Relaxed structures: Sr8Ca2B6PN11

A second P atom was put on N sites at different distances from the first, in P-doped Sr4CaB3N6. All runs used one cell of 28 atoms, in which the atoms and the lattice relaxed.

Sr8Ca2B6PN11 (P4mm), relaxed in r2SCAN (VASP):
{"group": "P4mm", "cell": {"a": 7.645, "c": 7.922}, "sites": [["B", "1a", 0, 0, 0.4335], ["B", "1b", 0.5, 0.5, 0.0134], ["B", "2c", 0, 0.5, 0.0058], ["B", "2c", 0, 0.5, 0.5053], ["Ca", "1a", 0, 0, 0.989], ["Ca", "1b", 0.5, 0.5, 0.4945], ["N", "1a", 0, 0, 0.2668], ["N", "1b", 0.5, 0.5, 0.1838], ["N", "1b", 0.5, 0.5, 0.8421], ["N", "4e", 0, 0.3232, 0.9978], ["N", "4f", 0.1777, 0.5, 0.5102], ["P", "1a", 0, 0, 0.6538], ["Sr", "4d", 0.2459, 0.2459, 0.2546], ["Sr", "4d", 0.2601, 0.2601, 0.7626]]}

Sr8Ca2B6PN11 (P4mm), relaxed in PBEsol (VASP):
{"group": "P4mm", "cell": {"a": 7.587, "c": 7.872}, "sites": [["B", "1a", 0, 0, 0.4339], ["B", "1b", 0.5, 0.5, 0.0133], ["B", "2c", 0, 0.5, 0.0061], ["B", "2c", 0, 0.5, 0.5049], ["Ca", "1a", 0, 0, 0.9892], ["Ca", "1b", 0.5, 0.5, 0.4951], ["N", "1a", 0, 0, 0.2658], ["N", "1b", 0.5, 0.5, 0.1856], ["N", "1b", 0.5, 0.5, 0.8402], ["N", "4e", 0, 0.3211, 0.9969], ["N", "4f", 0.1798, 0.5, 0.5106], ["P", "1a", 0, 0, 0.6557], ["Sr", "4d", 0.2464, 0.2464, 0.2545], ["Sr", "4d", 0.2605, 0.2605, 0.7628]]}

Sr4CaB3PN5 (P4/mmm), close pair, relaxed in r2SCAN (VASP):
{"group": "P4/mmm", "cell": {"a": 7.719, "c": 8.278}, "sites": [["B", "1b", 0, 0, 0.5], ["B", "1c", 0.5, 0.5, 0], ["B", "2e", 0, 0.5, 0.5], ["B", "2f", 0, 0.5, 0], ["Ca", "1a", 0, 0, 0], ["Ca", "1d", 0.5, 0.5, 0.5], ["N", "2h", 0.5, 0.5, 0.1641], ["N", "4l", 0, 0.3248, 0], ["N", "4o", 0.1768, 0.5, 0.5], ["P", "2g", 0, 0, 0.2948], ["Sr", "8r", 0.2579, 0.2579, 0.2428]]}

Sr4CaB3PN5 (P4/mmm), close pair, relaxed in PBEsol (VASP):
{"group": "P4/mmm", "cell": {"a": 7.655, "c": 8.232}, "sites": [["B", "1b", 0, 0, 0.5], ["B", "1c", 0.5, 0.5, 0], ["B", "2e", 0, 0.5, 0.5], ["B", "2f", 0, 0.5, 0], ["Ca", "1a", 0, 0, 0], ["Ca", "1d", 0.5, 0.5, 0.5], ["N", "2h", 0.5, 0.5, 0.1657], ["N", "4l", 0, 0.3224, 0], ["N", "4o", 0.1789, 0.5, 0.5], ["P", "2g", 0, 0, 0.2935], ["Sr", "8r", 0.2585, 0.2585, 0.2427]]}

Sr4CaB3PN5 (Pm), middle pair, relaxed in r2SCAN (VASP):
{"group": "Pm", "cell": {"a": 7.754, "b": 7.68, "c": 7.959, "beta": 90.3}, "sites": [["B", "1a", 0.445, 0, 0.0916], ["B", "1a", 0.5134, 0, 0.5082], ["B", "1a", 0.9722, 0, 0.4414], ["B", "1b", 0.0048, 0.5, 0.4868], ["B", "1b", 0.0078, 0.5, 0.0015], ["B", "1b", 0.512, 0.5, 0.0027], ["Ca", "1a", 0.9914, 0, 0.9949], ["Ca", "1b", 0.4935, 0.5, 0.5], ["N", "1a", 0.2759, 0, 0.0384], ["N", "1a", 0.9393, 0, 0.2814], ["N", "1b", 0.1784, 0.5, 0.4992], ["N", "1b", 0.4828, 0.5, 0.1698], ["N", "1b", 0.5347, 0.5, 0.8338], ["N", "1b", 0.8298, 0.5, 0.4755], ["N", "2c", 0.0072, 0.3239, 0.0005], ["N", "2c", 0.5134, 0.1782, 0.5123], ["P", "1a", 0.0618, 0, 0.6441], ["P", "1a", 0.6318, 0, 0.9278], ["Sr", "2c", 0.228, 0.2373, 0.2794], ["Sr", "2c", 0.3178, 0.2378, 0.8025], ["Sr", "2c", 0.712, 0.2429, 0.2319], ["Sr", "2c", 0.7844, 0.2715, 0.7248]]}

Sr4CaB3PN5 (Pm), middle pair, relaxed in PBEsol (VASP):
{"group": "Pm", "cell": {"a": 7.689, "b": 7.627, "c": 7.864, "beta": 90.0}, "sites": [["B", "1a", 0.446, 0, 0.0919], ["B", "1a", 0.5135, 0, 0.5077], ["B", "1a", 0.9686, 0, 0.4425], ["B", "1b", 0.0046, 0.5, 0.4866], ["B", "1b", 0.0074, 0.5, 0.0012], ["B", "1b", 0.513, 0.5, 0.0023], ["Ca", "1a", 0.9913, 0, 0.9945], ["Ca", "1b", 0.4942, 0.5, 0.501], ["N", "1a", 0.2747, 0, 0.0408], ["N", "1a", 0.9346, 0, 0.28], ["N", "1b", 0.1799, 0.5, 0.5028], ["N", "1b", 0.4806, 0.5, 0.1717], ["N", "1b", 0.5378, 0.5, 0.8308], ["N", "1b", 0.8278, 0.5, 0.4722], ["N", "2c", 0.0068, 0.3219, 0.0002], ["N", "2c", 0.5136, 0.1804, 0.5121], ["P", "1a", 0.0672, 0, 0.6447], ["P", "1a", 0.6312, 0, 0.9249], ["Sr", "2c", 0.2268, 0.2368, 0.2833], ["Sr", "2c", 0.3188, 0.2388, 0.8041], ["Sr", "2c", 0.7109, 0.244, 0.2304], ["Sr", "2c", 0.787, 0.2712, 0.722]]}

Sr4CaB3PN5 (Pm), far pair, relaxed in r2SCAN (VASP):
{"group": "Pm", "cell": {"a": 7.739, "b": 7.664, "c": 7.979, "beta": 93.74}, "sites": [["B", "1a", 0.4956, 0, 0.4963], ["B", "1a", 0.5512, 0, 0.906], ["B", "1a", 0.9951, 0, 0.4905], ["B", "1b", 0.0051, 0.5, 0.993], ["B", "1b", 0.4602, 0.5, 0.0598], ["B", "1b", 0.9949, 0.5, 0.5112], ["Ca", "1a", 0.008, 0, 0.0118], ["Ca", "1b", 0.505, 0.5, 0.5018], ["N", "1a", 0.0292, 0, 0.6587], ["N", "1a", 0.7237, 0, 0.9594], ["N", "1a", 0.9621, 0, 0.3228], ["N", "1b", 0.17, 0.5, 0.5298], ["N", "1b", 0.4332, 0.5, 0.2189], ["N", "1b", 0.8204, 0.5, 0.4897], ["N", "2c", 0.0067, 0.3232, 0.9945], ["N", "2c", 0.4978, 0.1776, 0.4905], ["P", "1a", 0.3708, 0, 0.0723], ["P", "1b", 0.5536, 0.5, 0.8641], ["Sr", "2c", 0.2078, 0.2593, 0.2849], ["Sr", "2c", 0.2744, 0.2317, 0.7625], ["Sr", "2c", 0.6944, 0.2309, 0.2053], ["Sr", "2c", 0.7799, 0.2287, 0.7194]]}

Sr4CaB3PN5 (Pm), far pair, relaxed in PBEsol (VASP):
{"group": "Pm", "cell": {"a": 7.679, "b": 7.604, "c": 7.886, "beta": 93.89}, "sites": [["B", "1a", 0.4943, 0, 0.4988], ["B", "1a", 0.5492, 0, 0.9055], ["B", "1a", 0.9958, 0, 0.4911], ["B", "1b", 0.0057, 0.5, 0.9914], ["B", "1b", 0.457, 0.5, 0.0591], ["B", "1b", 0.9951, 0.5, 0.5117], ["Ca", "1a", 0.0085, 0, 0.0094], ["Ca", "1b", 0.5043, 0.5, 0.5026], ["N", "1a", 0.0315, 0, 0.662], ["N", "1a", 0.7244, 0, 0.9566], ["N", "1a", 0.9609, 0, 0.3207], ["N", "1b", 0.1722, 0.5, 0.5327], ["N", "1b", 0.4277, 0.5, 0.2205], ["N", "1b", 0.8186, 0.5, 0.4873], ["N", "2c", 0.0078, 0.3211, 0.9929], ["N", "2c", 0.4971, 0.1799, 0.4915], ["P", "1a", 0.3727, 0, 0.075], ["P", "1b", 0.56, 0.5, 0.8652], ["Sr", "2c", 0.2063, 0.2592, 0.2862], ["Sr", "2c", 0.2753, 0.2332, 0.7639], ["Sr", "2c", 0.6937, 0.232, 0.2037], ["Sr", "2c", 0.7809, 0.2286, 0.7171]]}
